Relaxed crystal structures

Rb2Li2GeO4 (P-1), relaxed in HSE06:
{"group": "P-1", "cell": {"a": 5.599, "b": 5.734, "c": 8.882, "alpha": 83.54, "beta": 74.49, "gamma": 85.29}, "sites": [["Rb", "2i", 0.0302, 0.1491, 0.2717], ["Rb", "2i", 0.2873, 0.7255, 0.0184], ["Li", "2i", 0.1947, 0.5895, 0.4203], ["Li", "2i", 0.4296, 0.1842, 0.4389], ["Ge", "2i", 0.3566, 0.315, 0.7217], ["O", "2i", 0.1346, 0.3607, 0.6091], ["O", "2i", 0.2302, 0.2013, 0.9134], ["O", "2i", 0.4018, 0.8669, 0.392], ["O", "2i", 0.4867, 0.4294, 0.2789]]}

RbGeCl3 (P21/m), relaxed in HSE06:
{"group": "P2_1/m", "cell": {"a": 5.856, "b": 7.131, "c": 8.664, "beta": 113.03}, "sites": [["Rb", "2e", 0.3704, 0.25, 0.7016], ["Ge", "2e", 0.0553, 0.25, 0.129], ["Cl", "2e", 0.4454, 0.25, 0.1164], ["Cl", "4f", 0.1453, 0.0096, 0.3247]]}

Rb2GeCl2F4 (I4/mmm), relaxed in r2SCAN:
{"group": "I4/mmm", "cell": {"a": 6.657, "c": 8.292}, "sites": [["Ge", "2a", 0, 0, 0], ["Rb", "4d", 0, 0.5, 0.25], ["F", "8h", 0.1921, 0.1921, 0], ["Cl", "4e", 0, 0, 0.2762]]}

Rb2GeCl2F4 (I4/mmm), relaxed in HSE06:
{"group": "I4/mmm", "cell": {"a": 6.732, "c": 8.701}, "sites": [["Ge", "2a", 0, 0, 0], ["Rb", "4d", 0, 0.5, 0.25], ["F", "8h", 0.1894, 0.1894, 0], ["Cl", "4e", 0, 0, 0.2634]]}

RbGeF3 (Amm2), relaxed in r2SCAN:
{"group": "Amm2", "cell": {"a": 4.264, "b": 7.327, "c": 6.055}, "sites": [["Ge", "2a", 0, 0, 0], ["Rb", "2b", 0.5, 0, 0.511], ["F", "2b", 0.5, 0, 0.0433], ["F", "4d", 0, 0.1769, 0.217]]}

RbHgGeF6 (C2/m), relaxed in HSE06:
{"group": "C2/m", "cell": {"a": 11.006, "b": 5.732, "c": 11.104, "beta": 114.97}, "sites": [["Hg", "4i", 0.1259, 0, 0.0369], ["Ge", "4i", 0.4424, 0, 0.2603], ["Rb", "4i", 0.8095, 0, 0.3891], ["F", "4i", 0.3243, 0, 0.3328], ["F", "4i", 0.5459, 0, 0.174], ["F", "8j", 0.3291, 0.2168, 0.1403], ["F", "8j", 0.5377, 0.2272, 0.3677]]}

RbHgGeF6 (I4/mmm), relaxed in HSE06:
{"group": "I4/mmm", "cell": {"a": 7.074, "c": 27.033}, "sites": [["Hg", "4e", 0, 0, 0.0466], ["F", "4e", 0, 0, 0.1199], ["Ge", "4e", 0, 0, 0.1998], ["F", "4e", 0, 0, 0.2644], ["F", "16m", 0.176, 0.176, 0.1923], ["Rb", "4d", 0, 0.5, 0.25]]}

RbHgGeF6 (C2/m), relaxed in HSE06:
{"group": "C2/m", "cell": {"a": 9.968, "b": 5.789, "c": 14.556, "beta": 117.29}, "sites": [["Hg", "4i", 0.071, 0, 0.0986], ["Ge", "4i", 0.5376, 0, 0.2902], ["Rb", "4i", 0.2764, 0, 0.4132], ["F", "4i", 0.3449, 0, 0.1881], ["F", "4i", 0.7307, 0, 0.3875], ["F", "8j", 0.5849, 0.2234, 0.2203], ["F", "8j", 0.4968, 0.2181, 0.3599]]}

RbHgGeF6 (P-1), relaxed in HSE06:
{"group": "P-1", "cell": {"a": 6.393, "b": 7.385, "c": 8.739, "alpha": 64.94, "beta": 89.7, "gamma": 90.82}, "sites": [["Ge", "1a", 0, 0, 0], ["Ge", "1c", 0, 0.5, 0], ["Rb", "2i", 0.4762, 0.1366, 0.2189], ["Hg", "2i", 0.1502, 0.3884, 0.5055], ["F", "2i", 0.3988, 0.215, 0.5105], ["F", "2i", 0.9317, 0.2656, -0.0325], ["F", "2i", 0.0695, 0.9384, 0.2111], ["F", "2i", 0.7389, 0.9257, 0.0647], ["F", "2i", 0.0895, 0.3507, 0.2054], ["F", "2i", 0.7452, 0.4921, 0.0799]]}

RbHgGeF7 (Cmcm), relaxed in r2SCAN:
{"group": "Cmcm", "cell": {"a": 6.072, "b": 15.54, "c": 7.221}, "sites": [["Ge", "4a", 0, 0, 0], ["Rb", "4c", 0, 0.5805, 0.25], ["Hg", "4c", 0, 0.2815, 0.25], ["F", "4c", 0, 0.044, 0.25], ["F", "16h", 0.2078, 0.0747, 0.9441], ["F", "8f", 0, 0.2774, 0.9804]]}

Rb3Hg4Ge3F19 (C2/m), relaxed in HSE06:
{"group": "C2/m", "cell": {"a": 17.597, "b": 6.242, "c": 11.024, "beta": 103.71}, "sites": [["Ge", "2a", 0, 0, 0], ["Ge", "4i", 0.0131, 0, 0.3343], ["Rb", "2d", 0, 0.5, 0.5], ["Rb", "4i", 0.6242, 0, 0.1917], ["Hg", "4i", 0.7406, 0, 0.6268], ["Hg", "4i", 0.734, 0, 0.8564], ["F", "2c", 0, 0, 0.5], ["F", "4i", 0.035, 0, 0.1768], ["F", "8j", 0.0701, 0.1997, 0.9971], ["F", "8j", 0.0863, 0.2004, 0.3785], ["F", "8j", 0.9427, 0.2034, 0.2963], ["F", "4i", 0.7342, 0, 0.4397], ["F", "4i", 0.7281, 0, 0.0382]]}
